Relaxed point defects in TiSi11N16 (Pm)

Each is one defect in a periodic cell, named by the atoms that it adds and removes. Nearby atoms may have rearranged, and its site needn't be the most stable one. Unless it was free, the lattice is the bulk crystal's, which may come from another functional.

Ti in place of one N atom (N63Si44Ti5, charge +1, atomic moments summing to 1.7 μB), loosely relaxed in r2SCAN:
112
Lattice="3.84 5.8509 -6.6107 3.84 -5.8509 -6.6107 -11.6 0 -6.6107" pbc="T T T"
Si -3.658 0.005 -17.204
N -3.719 0.016 -15.498
N -0.979 -0.003 -15.404
N 3.787 -0.001 -15.41
Ti -5.533 0.132 -14.954
Ti -5.53 2.795 -14.956
Ti -5.555 -2.886 -14.803
Si 2.191 -0.002 -14.751
Si -2.424 -2.924 -14.395
Si -2.399 0.003 -14.404
Si 5.164 0.002 -14.365
Si -2.398 2.925 -14.403
Ti -7.26 1.468 -13.455
N -2.417 -1.455 -13.448
N -2.411 1.464 -13.439
N 2.342 -0.004 -13.02
N -5.407 0.059 -12.961
N -5.407 2.864 -12.962
N -5.269 -2.914 -12.925
Si 2.37 -1.463 -12.076
Si 2.366 1.462 -12.087
Si -5.246 -4.389 -12.03
Si -5.288 -1.442 -12.046
Si -5.177 1.462 -11.974
Si -5.288 4.366 -12.046
Si -2.257 -4.388 -11.709
Si -2.266 -1.459 -11.713
Si -2.225 1.463 -11.707
Si 5.404 1.462 -11.674
Si -2.266 4.385 -11.713
Si 5.383 -1.455 -11.646
N -1.43 -2.919 -11.247
N -1.412 -0.003 -11.247
N -6.783 1.463 -11.156
N -1.412 2.929 -11.247
N -6.737 -4.388 -11.136
N -6.757 -1.456 -11.119
N 6.238 0.012 -11.123
N 3.778 1.461 -11.068
N -6.757 4.382 -11.118
N -3.846 -4.389 -11.011
N 0.98 -1.461 -11.025
N 3.758 -1.458 -11.041
N -3.87 -1.423 -11.034
N -3.814 1.462 -10.982
N 0.986 1.463 -11.026
N -3.871 4.346 -11.034
Si -7.497 -2.93 -10.594
Si -7.539 -0.015 -10.557
Si -7.538 2.941 -10.557
Si 0.157 -2.923 -10.528
Si 0.17 0 -10.527
Si 0.17 2.926 -10.528
Si 3.577 1.461 -9.365
Si -4.032 -4.388 -9.296
Si -4.043 -1.455 -9.305
Si 3.472 -1.47 -9.334
Si -4.031 1.462 -9.255
Si -4.044 4.38 -9.305
N -7.557 -2.936 -8.888
N -7.598 0.004 -8.867
N -7.598 2.925 -8.867
N -4.818 -2.923 -8.792
N -0.053 -2.922 -8.799
N 2.665 -2.926 -8.841
N -4.839 0.004 -8.787
N -0.039 0.007 -8.793
N 2.714 0.02 -8.784
N -4.839 2.922 -8.787
N -0.038 2.92 -8.793
N 2.716 2.904 -8.781
N 5.027 -1.42 -8.673
N -10.397 1.462 -8.667
N -2.456 -4.388 -8.591
N -2.458 -1.458 -8.605
N -2.45 1.463 -8.577
N -2.458 4.383 -8.605
Ti -9.394 -0.039 -8.192
Si -1.649 -2.923 -8.141
Si -1.64 -0.003 -8.134
Si -1.64 2.928 -8.134
Si 1.324 -2.927 -7.754
Si -6.263 0.001 -7.785
Si 1.327 -0.01 -7.744
Si 1.327 2.935 -7.744
N 1.409 -4.388 -6.794
N -6.256 -1.468 -6.837
N 1.399 -1.469 -6.779
N -6.252 1.464 -6.832
N 1.492 1.463 -6.775
N 1.398 4.395 -6.779
N -1.497 -2.924 -6.409
N -1.483 -0.001 -6.405
N -1.483 2.924 -6.406
N -9.109 -0.013 -6.314
Si -1.47 -1.464 -5.466
Si -1.483 1.462 -5.464
Si 1.543 -1.471 -5.035
Si 1.535 1.462 -5.011
N -5.27 -0.006 -4.636
N 2.409 -0.003 -4.575
N 2.409 2.927 -4.576
N 2.398 -2.938 -4.511
N -2.859 -1.464 -4.414
N -0.082 -1.471 -4.43
N -2.88 1.463 -4.431
N -0.085 1.461 -4.433
Si -3.682 -0.002 -3.917
Si -0.367 -1.458 -2.723
Si -0.371 1.462 -2.721
N -1.174 -0.001 -2.231
N 1.187 -1.506 -2.061

Ti in place of one N atom (N63Si44Ti5, charge +3, atomic moments summing to 1.7 μB), loosely relaxed in r2SCAN:
112
Lattice="3.84 5.8509 -6.6107 3.84 -5.8509 -6.6107 -11.6 0 -6.6107" pbc="T T T"
Si -3.688 -0.001 -17.195
N -3.813 0.028 -15.468
N -6.504 -1.468 -15.355
N -1.027 -0.008 -15.423
N 3.789 -0.004 -15.412
Ti -5.517 2.887 -14.993
Ti -5.592 0.029 -14.855
Ti -5.518 -2.929 -14.753
Si 2.192 -0.004 -14.744
Si -2.396 -2.931 -14.378
Si -2.423 -0.002 -14.394
Si 5.156 0.011 -14.369
Si -2.384 2.933 -14.389
N -2.445 1.464 -13.45
N -2.426 -1.46 -13.446
N -5.324 -0.017 -12.982
N 2.374 -0.007 -13.009
N -5.461 2.879 -13.026
N -5.265 -2.945 -12.894
Si 2.373 -1.475 -12.085
Si 2.378 1.455 -12.072
Si -5.24 -4.412 -11.997
Si -5.248 -1.477 -12.014
Si -5.213 1.438 -12.05
Si -5.278 4.373 -12.047
Si -2.249 -4.394 -11.702
Si -2.248 -1.465 -11.707
Si 5.386 -1.456 -11.679
Si -2.242 1.457 -11.715
Si 5.411 1.452 -11.673
Si -2.261 4.384 -11.718
N -1.407 0 -11.252
N -1.417 2.921 -11.268
N -1.417 -2.926 -11.249
N -6.806 1.469 -11.237
N -6.738 -4.401 -11.097
N -6.746 -1.461 -11.13
N 3.778 -1.49 -11.053
N 6.235 -0.004 -11.148
N -6.747 4.384 -11.104
N -3.839 -4.409 -10.998
N 0.997 -1.469 -11.019
N -3.846 -1.445 -11.014
N -3.852 1.463 -11.028
N 1.002 1.46 -11.011
N 3.801 1.456 -11.019
N -3.872 4.338 -11.045
Si -7.493 -2.928 -10.603
Si -7.537 -0.021 -10.595
Si 0.163 2.92 -10.554
Si 0.165 -2.93 -10.527
Si 0.178 -0.004 -10.531
Si -7.507 2.941 -10.529
Si 3.491 -1.501 -9.358
Si -4.037 -4.398 -9.283
Si -4.026 -1.464 -9.289
Si 3.512 1.436 -9.337
Si -4.036 1.455 -9.29
Si -4.056 4.38 -9.31
N -7.572 -2.905 -8.88
N -7.567 0.032 -8.895
N -7.594 2.918 -8.851
N -4.83 -2.927 -8.795
N -0.04 -2.931 -8.797
N 2.702 -2.933 -8.811
N -4.829 -0.003 -8.8
N -0.02 0.004 -8.791
N 2.753 -0.021 -8.778
N -4.848 2.914 -8.81
N -0.056 2.918 -8.819
N -10.375 -1.487 -8.693
N -10.352 1.463 -8.716
N 2.77 2.908 -8.689
N -2.464 -4.395 -8.574
N -2.446 -1.47 -8.589
N -2.451 1.453 -8.607
N -2.475 4.388 -8.599
Ti -9.333 -0.006 -8.203
Si -1.638 -2.936 -8.131
Si -1.632 -0.008 -8.138
Si -1.661 2.924 -8.149
Si -6.235 0.006 -7.787
Si 1.266 2.942 -7.756
Si 1.327 -2.932 -7.749
Si 1.344 -0.031 -7.746
N 1.408 -4.388 -6.784
N -6.27 -1.46 -6.842
N 1.415 -1.478 -6.773
N -6.25 1.459 -6.829
N 1.528 1.466 -6.783
N 1.391 4.394 -6.801
Ti 3.812 2.202 -6.63
N -1.467 -2.935 -6.397
N -1.468 -0.005 -6.408
N -1.468 2.915 -6.42
N -9.117 -0.011 -6.324
Si -1.47 -1.469 -5.471
Si -1.49 1.456 -5.474
Si 1.543 -1.48 -5.035
Si 1.519 1.433 -5.007
N 2.49 2.907 -4.712
N -5.263 -0.014 -4.639
N 2.401 -0.015 -4.567
N 2.388 -2.949 -4.469
N -2.846 -1.471 -4.403
N -0.079 -1.481 -4.424
N -2.865 1.456 -4.421
N -0.088 1.459 -4.433
Si -3.68 -0.007 -3.92
Si -0.362 -1.44 -2.735
Si -0.356 1.458 -2.721
N -1.146 -0.002 -2.202

Ti in place of one N atom (N63Si44Ti5, charge +5), loosely relaxed in r2SCAN:
112
Lattice="3.84 5.8509 -6.6107 3.84 -5.8509 -6.6107 -11.6 0 -6.6107" pbc="T T T"
Si -3.658 0.008 -17.189
N -3.766 0.007 -15.462
N -6.499 -1.464 -15.35
N -1.004 -0.004 -15.441
N 3.797 0 -15.401
Ti -5.541 2.885 -14.95
Ti -5.547 0.037 -14.945
Ti -5.491 -2.928 -14.782
Si 2.183 -0.004 -14.781
Si -2.379 -2.93 -14.395
Si -2.378 -0.003 -14.395
Si -2.376 2.933 -14.395
Si 5.157 0.018 -14.349
N -2.402 -1.46 -13.458
N -2.42 1.465 -13.452
N -5.459 0.029 -13.012
N 2.321 -0.017 -13.034
N -5.461 2.894 -13.014
N -5.275 -2.934 -12.92
Si 2.434 1.462 -12.2
Si 2.37 -1.472 -12.076
Si -5.174 1.462 -12.067
Si -5.233 -4.389 -12
Si -5.271 -1.467 -12.041
Si -5.272 4.391 -12.041
Si -2.236 -4.388 -11.713
Si -2.231 -1.459 -11.727
Si -2.212 1.464 -11.723
Si -2.232 4.386 -11.727
Si 5.387 -1.437 -11.639
Si 5.406 1.462 -11.641
N -1.406 -2.915 -11.252
N -1.35 0.019 -11.272
N -6.82 1.464 -11.285
N -1.351 2.908 -11.272
N -6.731 -4.388 -11.092
N -6.737 -1.472 -11.108
N -3.846 -1.408 -11.061
N 6.221 0.018 -11.066
N 3.765 1.461 -11.054
N -3.846 4.331 -11.061
N -6.738 4.398 -11.108
N -3.826 -4.389 -11.016
N 1.02 -1.467 -10.976
N 3.762 -1.448 -11.024
N -3.824 1.462 -11.042
N 1.222 1.463 -10.792
Si -7.496 -2.933 -10.578
Si -7.506 -0.035 -10.562
Si -7.507 2.962 -10.561
Si 0.165 -2.933 -10.517
Si 0.179 -0.043 -10.485
Si 0.179 2.97 -10.485
Si 2.779 1.462 -9.694
Si -4.036 -4.388 -9.307
Si -4.044 -1.454 -9.33
Si 3.498 -1.489 -9.322
Si -4.031 1.463 -9.301
Si -4.044 4.38 -9.33
N -7.601 -2.921 -8.852
N -7.57 0.029 -8.881
N -7.571 2.904 -8.881
N -4.842 -2.92 -8.83
N -0.044 -2.923 -8.791
N 2.712 -2.925 -8.771
N -4.84 0.008 -8.835
N -0.036 0.007 -8.766
N -10.311 1.461 -8.792
N -4.84 2.918 -8.835
N -0.036 2.921 -8.766
N -10.337 -1.465 -8.742
N 2.782 0.05 -8.66
N 2.783 2.874 -8.658
N -2.463 -4.388 -8.597
N -2.461 -1.456 -8.623
N -2.449 1.462 -8.607
N -2.461 4.381 -8.623
Si -1.657 -2.921 -8.17
Ti -9.33 0 -8.172
Si -1.667 -0.004 -8.131
Si -1.667 2.929 -8.131
Si -6.218 0.008 -7.784
Si 1.316 -2.943 -7.739
Si 1.28 -0.053 -7.686
Si 1.279 2.978 -7.687
N 1.382 -4.388 -6.756
N -6.24 -1.462 -6.847
N 1.384 -1.494 -6.756
N -6.229 1.465 -6.839
N 1.383 4.419 -6.756
N 1.545 1.463 -6.747
Ti 3.786 1.46 -6.651
N -1.519 -2.911 -6.423
N -1.468 0.002 -6.404
N -1.468 2.922 -6.404
N -9.115 0.006 -6.31
Si -1.469 -1.456 -5.465
Si -1.502 1.462 -5.464
Si 1.547 -1.49 -5.028
Si 1.5 1.462 -4.937
N 2.484 0.015 -4.702
N 2.483 2.909 -4.702
N -5.246 -0.009 -4.64
N 2.382 -2.945 -4.453
N -2.819 -1.459 -4.366
N -0.077 -1.481 -4.413
N -2.861 1.463 -4.404
N -0.109 1.461 -4.416
Si -3.675 0.008 -3.906
Si -0.341 -1.44 -2.71
Si -0.353 1.461 -2.697
N -1.127 -0.003 -2.16

Ti in place of one N atom (N63Si44Ti5, charge +7), loosely relaxed in r2SCAN:
112
Lattice="3.84 5.8509 -6.6107 3.84 -5.8509 -6.6107 -11.6 0 -6.6107" pbc="T T T"
Si -3.63 0.002 -17.209
N -3.637 0.002 -15.487
N -6.542 -1.443 -15.275
N -6.543 1.45 -15.275
N -0.746 0 -15.107
Ti -5.528 -2.924 -14.814
Ti -5.478 0.003 -14.801
Ti -5.528 2.931 -14.815
Si -2.401 -2.913 -14.382
Si -2.4 2.915 -14.383
Si -2.43 0.001 -14.288
Si 0.932 0.001 -14.244
Si 5.812 0.005 -13.928
N -2.369 -1.474 -13.401
N -2.368 1.476 -13.402
N -5.209 -2.921 -12.948
N -5.189 0.001 -12.938
N 2.053 0 -12.949
N -5.21 2.923 -12.949
Si -5.275 -4.389 -12.08
Si -5.276 4.391 -12.081
Si -5.233 -1.463 -12.031
Si 2.337 -1.467 -11.981
Si -5.234 1.467 -12.031
Si 2.338 1.468 -11.981
Si -2.295 -4.341 -11.753
Si -2.296 4.341 -11.755
Si -2.264 -1.459 -11.666
Si -2.264 1.459 -11.667
Si 5.403 -1.481 -11.53
Si 5.404 1.488 -11.53
N -1.454 -2.945 -11.198
N -1.419 0.001 -11.215
N 6.281 0.004 -11.159
N -1.454 2.945 -11.2
N -6.706 -4.383 -11.111
N -6.714 -1.464 -11.134
N -6.715 1.469 -11.134
N -6.706 4.387 -11.11
N -3.854 -4.442 -11.04
N -3.843 -1.478 -10.988
N 3.749 -1.434 -11.018
N 3.75 1.437 -11.017
N -3.844 1.478 -10.989
N -3.854 4.441 -11.041
N 0.94 -1.486 -10.945
N 0.94 1.487 -10.945
Si -7.492 0.002 -10.65
Si 0.14 -2.967 -10.553
Si -7.487 -2.912 -10.599
Si -7.487 2.917 -10.599
Si 0.139 2.967 -10.556
Si 0.134 0.001 -10.463
Si -4.063 -4.321 -9.384
Si -4.068 4.32 -9.386
Si -4.019 -1.464 -9.289
Si 3.473 -1.443 -9.295
Si 3.472 1.449 -9.295
Si -4.02 1.464 -9.29
Ti -0.815 5.823 -9.235
N -7.559 -2.925 -8.872
N 2.658 -2.925 -8.863
N -7.557 0.002 -8.917
N -7.559 2.93 -8.872
N 2.656 2.932 -8.864
N -0.045 -3.314 -8.812
N -4.796 -2.935 -8.758
N 2.662 0.003 -8.798
N -4.798 2.934 -8.759
N -0.05 3.327 -8.813
N -4.753 0 -8.724
N -0.075 0.004 -8.733
N -2.424 -4.488 -8.629
N -2.412 -1.513 -8.594
N -2.413 1.512 -8.594
N -2.43 4.483 -8.627
Ti -9.358 0.003 -8.229
Si -1.686 -0.001 -8.163
Si -1.623 -2.978 -8.123
Si -1.627 2.976 -8.12
Si -6.234 0.001 -7.819
Si 1.366 -2.975 -7.74
Si 1.33 0.004 -7.728
Si 1.366 2.985 -7.739
N -6.204 -1.452 -6.846
N 1.308 -1.494 -6.81
N -6.203 1.454 -6.844
N 1.307 1.504 -6.81
N 1.501 -4.374 -6.696
N 1.499 4.385 -6.697
N -1.461 -2.998 -6.416
N -9.083 0.001 -6.358
N -1.46 2.997 -6.416
N -1.788 0 -6.343
Si -1.364 -1.556 -5.48
Si -1.365 1.556 -5.479
Si -3.404 0.001 -5.171
Si 1.601 -1.464 -5.064
Si 1.601 1.471 -5.064
N -5.152 -0.001 -4.669
N -2.871 -1.495 -4.578
N 2.437 0.004 -4.63
N -2.871 1.497 -4.578
N 2.42 -2.906 -4.512
N 2.421 2.913 -4.513
N -0.038 -1.45 -4.445
N -0.038 1.453 -4.445
Si -0.348 -1.487 -2.75
Si -0.348 1.494 -2.75
N -1.199 0.004 -2.237
N 1.17 -1.451 -2.014
N 1.171 1.458 -2.015

Ti in place of one N atom (N63Si44Ti5, charge -1, atomic moments summing to 1.6 μB), loosely relaxed in r2SCAN:
112
Lattice="3.84 5.8509 -6.6107 3.84 -5.8509 -6.6107 -11.6 0 -6.6107" pbc="T T T"
Si -3.646 0.015 -17.188
N -3.702 0.02 -15.505
N -0.964 0.014 -15.369
Ti -5.586 0.324 -15.049
Ti -5.562 -2.823 -14.789
Ti -5.533 2.799 -14.83
Si 2.201 0.017 -14.733
Si -2.441 -2.911 -14.412
Si -2.423 0.016 -14.41
Si 5.178 0.021 -14.365
Si -2.431 2.943 -14.41
N -2.414 -1.449 -13.444
Ti -7.569 -0.439 -13.387
N -2.408 1.48 -13.447
N -5.358 -0.002 -12.978
N 2.357 0.019 -13.004
N -5.212 -2.924 -12.912
N -5.219 2.933 -12.914
Si -5.214 -1.442 -12.056
Si 2.375 -1.449 -12.08
Si -5.268 1.464 -12.071
Si -5.239 -4.382 -12.017
Si 2.394 1.478 -12.038
Si -5.24 4.376 -12.025
Si -2.257 -4.374 -11.707
Si -2.257 -1.449 -11.716
Si 5.397 -1.439 -11.66
Si -2.273 1.478 -11.716
Si -2.26 4.4 -11.705
Si 5.387 1.483 -11.628
N -1.424 0.014 -11.261
N -1.416 -2.908 -11.244
N -6.789 -1.427 -11.225
N -1.425 2.935 -11.243
N -6.745 -4.367 -11.149
N 3.765 -1.457 -11.051
N 6.237 0.018 -11.114
N -6.745 1.48 -11.119
N -6.741 4.399 -11.135
N -3.835 -4.376 -10.988
N -3.843 -1.439 -11.001
N 0.981 -1.444 -11.027
N -3.859 1.447 -11.019
N 0.968 1.476 -11.038
N 3.774 1.475 -11.006
N -3.837 4.399 -10.988
Si -7.526 -2.915 -10.6
Si -7.516 2.948 -10.586
Si 0.167 -2.91 -10.522
Si -7.507 0.034 -10.544
Si 0.154 0.02 -10.547
Si 0.161 2.937 -10.531
Si 3.451 -1.461 -9.357
Si -4.032 -4.376 -9.276
Si -4.044 -1.449 -9.285
Si -4.056 1.478 -9.308
Si -4.035 4.403 -9.279
Si 3.714 1.474 -9.211
N -7.561 -2.877 -8.906
N 2.65 -2.936 -8.874
N -7.597 0.013 -8.869
N -7.6 2.935 -8.888
N -0.047 -5.829 -8.796
N -4.822 -2.911 -8.779
N -0.051 -2.9 -8.79
N -4.842 0.013 -8.79
N -0.075 0.019 -8.818
N 2.687 0.016 -8.773
N -4.837 2.941 -8.785
N -0.044 2.946 -8.802
N 2.704 2.921 -8.83
N -2.449 -4.371 -8.576
N -2.465 -1.449 -8.576
N -10.376 1.488 -8.644
N -2.47 1.483 -8.593
N -2.451 4.403 -8.573
N 4.928 -1.368 -8.544
Ti -9.407 -0.06 -8.164
Si -1.645 -2.911 -8.123
Si -1.665 0.021 -8.141
Si -1.641 2.939 -8.136
Si 1.339 -2.925 -7.757
Si -6.271 0.015 -7.785
Si 1.283 0.039 -7.776
Si 1.353 2.95 -7.771
N 1.4 -4.375 -6.78
N -6.237 -1.446 -6.828
N 1.452 -1.434 -6.804
N -6.248 1.48 -6.83
N 1.359 1.491 -6.803
N 1.397 4.414 -6.792
N -1.483 -2.914 -6.396
N -1.491 0.018 -6.413
N -1.492 2.936 -6.404
N -9.079 0.002 -6.285
Si -1.479 -1.447 -5.471
Si -1.462 1.476 -5.459
Si 1.552 1.498 -5.064
Si 1.54 -1.45 -5.04
N 2.46 0.027 -4.676
N 2.416 -2.898 -4.607
N -5.258 0.015 -4.635
N 2.405 2.951 -4.578
N -0.085 -1.436 -4.459
N -2.871 -1.449 -4.428
N -2.867 1.477 -4.428
N -0.063 1.468 -4.432
Si -3.677 0.016 -3.915
Si -0.363 -1.466 -2.738
Si -0.337 1.463 -2.716
N -1.167 0.009 -2.239
N 1.194 -1.491 -2.125

Ti in place of one N atom (N63Si44Ti5, charge -3), loosely relaxed in r2SCAN:
112
Lattice="3.84 5.8509 -6.6107 3.84 -5.8509 -6.6107 -11.6 0 -6.6107" pbc="T T T"
Si -3.634 -0.002 -17.229
N -3.584 -0.001 -15.547
N -0.916 0.001 -15.373
N 3.782 0.005 -15.398
Ti -5.643 2.575 -15.125
Ti -5.421 0.068 -14.961
Ti -5.543 -2.799 -14.797
Si 2.19 0.003 -14.732
Si -2.432 -2.919 -14.417
Si -2.367 0.002 -14.409
Si -2.425 2.924 -14.417
Si 5.169 0.02 -14.341
Ti -7.132 1.46 -13.502
N -2.364 -1.461 -13.44
N -2.364 1.462 -13.433
N 2.331 0.008 -13.002
N -5.32 2.865 -12.984
N -5.212 -2.926 -12.906
N -5.295 0.027 -12.925
Si -5.243 -4.399 -12.052
Si 2.364 -1.459 -12.068
Si -5.265 -1.448 -12.06
Si -5.271 4.339 -12.114
Si -5.178 1.472 -12.028
Si 2.387 1.467 -12.027
Si -2.264 -4.387 -11.715
Si -2.262 -1.461 -11.708
Si 5.387 -1.47 -11.656
Si -2.231 1.465 -11.706
Si -2.265 4.386 -11.719
Si 5.398 1.447 -11.55
N -6.743 -4.383 -11.178
N -1.426 -2.925 -11.232
N -1.416 -0.004 -11.23
N 6.278 -0.043 -11.198
N -1.415 2.933 -11.239
N -6.736 4.375 -11.17
N -6.746 -1.462 -11.144
N 3.749 -1.469 -11.06
N -6.756 1.467 -11.145
N -3.838 -4.395 -11.002
N 0.962 -1.462 -11.028
N -3.844 -1.448 -11.008
N -3.806 1.46 -10.982
N 0.947 1.463 -11.045
N 3.761 1.466 -10.99
N -3.856 4.356 -11.036
Si -7.487 -2.929 -10.568
Si -7.519 -0.004 -10.596
Si -7.511 2.937 -10.589
Si 0.157 -2.922 -10.506
Si 0.166 0.005 -10.512
Si 0.171 2.93 -10.508
Si -4.02 -4.383 -9.292
Si -4.044 -1.462 -9.297
Si 3.436 -1.448 -9.341
Si -4.047 1.457 -9.28
Si -4.038 4.383 -9.321
Si 3.6 1.505 -9.198
N 2.509 2.991 -8.965
N -7.53 -2.91 -8.891
N 2.625 -2.935 -8.857
N -7.584 0.01 -8.901
N 2.622 0.003 -8.851
N -7.563 2.933 -8.9
N -4.794 -2.928 -8.767
N -0.058 -2.919 -8.778
N -4.834 -0.002 -8.784
N -0.069 0.007 -8.784
N -4.821 2.926 -8.786
N -0.101 2.914 -8.789
N -2.442 -4.38 -8.581
N -2.462 -1.458 -8.572
N 4.929 -1.413 -8.649
N -10.382 1.472 -8.633
N -2.479 1.458 -8.558
N -2.461 4.389 -8.588
Ti -9.421 -0.101 -8.228
Si -1.648 -2.921 -8.111
Si -1.656 0.004 -8.118
Si -1.675 2.924 -8.122
Si -6.29 -0.002 -7.808
Si 1.328 0.001 -7.75
Si 1.303 2.949 -7.779
Si 1.33 -2.933 -7.723
N -6.226 -1.462 -6.837
N 1.376 -1.46 -6.773
N -6.233 1.466 -6.838
N 1.432 1.479 -6.789
N 1.358 4.392 -6.791
N 1.383 -4.383 -6.738
N -1.503 -2.922 -6.383
N -1.504 0.01 -6.392
N -1.521 2.926 -6.395
N -9.061 -0.011 -6.324
Si -1.475 -1.455 -5.447
Si -1.478 1.468 -5.44
Si 1.537 -1.459 -5.02
Si 1.543 1.468 -5.025
N -5.274 0.002 -4.625
N 2.387 0.005 -4.55
N 2.407 2.923 -4.579
N 2.398 -2.91 -4.509
N -2.897 -1.449 -4.441
N -0.093 -1.432 -4.433
N -2.891 1.466 -4.425
N -0.085 1.476 -4.423
Si -3.691 0.004 -3.907
Si -0.402 -1.453 -2.71
Si -0.334 1.478 -2.687
N -1.2 0.036 -2.234
N 1.108 -1.552 -2.01

Ti in place of one N atom (N63Si44Ti5, charge +2, atomic moments summing to 2.5 μB), loosely relaxed in r2SCAN:
112
Lattice="3.84 5.8509 -6.6107 3.84 -5.8509 -6.6107 -11.6 0 -6.6107" pbc="T T T"
Si -3.634 0.012 -17.218
N -3.72 0.021 -15.513
N -0.98 0.013 -15.403
Ti -5.554 0.192 -15.11
Ti -5.526 -2.862 -14.801
Ti -5.558 2.847 -14.825
Si 2.202 0.019 -14.736
Si -2.412 -2.915 -14.411
Si -2.396 0.013 -14.407
Si 5.172 0.02 -14.36
Si -2.419 2.941 -14.408
N -2.43 -1.448 -13.457
N -2.429 1.477 -13.461
Ti -7.645 -0.505 -13.297
N -5.431 0.007 -13.036
N 2.368 0.019 -13.003
N -5.283 2.933 -12.961
N -5.231 -2.922 -12.937
Si -5.207 -1.441 -12.066
Si 2.373 -1.448 -12.08
Si -5.259 1.462 -12.067
Si 2.377 1.48 -12.056
Si -5.225 -4.377 -12.012
Si -5.238 4.388 -12.023
Si -2.242 -4.373 -11.709
Si -2.245 -1.45 -11.722
Si 5.391 -1.442 -11.654
Si -2.259 1.477 -11.724
Si 5.382 1.477 -11.654
Si -2.249 4.398 -11.71
N -1.41 -2.904 -11.251
N -1.417 0.015 -11.271
N -1.419 2.932 -11.253
N -6.797 -1.429 -11.237
N -6.77 1.469 -11.167
N -6.74 -4.362 -11.143
N -6.743 4.395 -11.145
N -3.831 -4.369 -11.001
N -3.848 -1.425 -11.025
N 0.999 -1.44 -11.007
N 3.773 -1.445 -11.032
N 6.222 0.024 -11.048
N -3.866 1.45 -11.044
N 0.985 1.477 -11.019
N 3.778 1.476 -11.012
N -3.841 4.383 -11.01
Si -7.531 -2.917 -10.606
Si -7.526 2.947 -10.601
Si 0.171 -2.908 -10.52
Si -7.509 0.032 -10.532
Si 0.158 0.02 -10.548
Si 0.164 2.939 -10.528
Si 3.435 -1.462 -9.359
Si -4.029 -4.373 -9.285
Si -4.043 -1.447 -9.297
Si -4.045 1.477 -9.312
Si 3.625 1.499 -9.281
Si -4.027 4.4 -9.29
N -7.62 -2.906 -8.89
N 2.66 -2.925 -8.853
N -7.597 0.001 -8.856
N -7.594 2.93 -8.894
N -0.042 -5.826 -8.794
N -4.852 -2.909 -8.817
N -0.049 -2.895 -8.785
N -4.849 0.015 -8.815
N -0.064 0.016 -8.814
N -4.838 2.939 -8.808
N -0.032 2.947 -8.796
N 2.743 2.932 -8.78
N -10.36 -1.479 -8.725
N 2.736 0.044 -8.717
N -10.372 1.5 -8.668
N -2.457 -4.368 -8.571
N -2.47 -1.45 -8.584
N -2.463 1.483 -8.604
N -2.45 4.406 -8.582
N 4.894 -1.378 -8.444
Ti -9.382 -0.003 -8.162
Si -1.647 -2.908 -8.123
Si -1.664 0.018 -8.14
Si -1.636 2.943 -8.136
Si 1.33 -2.924 -7.755
Si -6.243 0.014 -7.776
Si 1.271 0.055 -7.757
Si 1.342 2.959 -7.749
N 1.416 -4.373 -6.777
N -6.253 -1.453 -6.839
N 1.514 -1.429 -6.79
N -6.249 1.479 -6.836
N 1.382 1.498 -6.786
N 1.41 4.421 -6.775
N -1.468 -2.908 -6.392
N -1.474 0.016 -6.411
N -1.479 2.939 -6.402
N -9.089 0.008 -6.299
Si -1.483 -1.444 -5.465
Si -1.469 1.477 -5.462
Si 1.542 1.5 -5.052
Si 1.529 -1.458 -5.021
N 2.474 0.014 -4.684
N 2.394 -2.92 -4.55
N -5.254 0.012 -4.643
N 2.396 2.954 -4.551
N -2.86 -1.449 -4.411
N -0.081 -1.439 -4.436
N -2.859 1.479 -4.415
N -0.065 1.466 -4.428
Si -3.675 0.017 -3.914
Si -0.355 -1.444 -2.723
Si -0.356 1.47 -2.726
N -1.143 0.012 -2.208
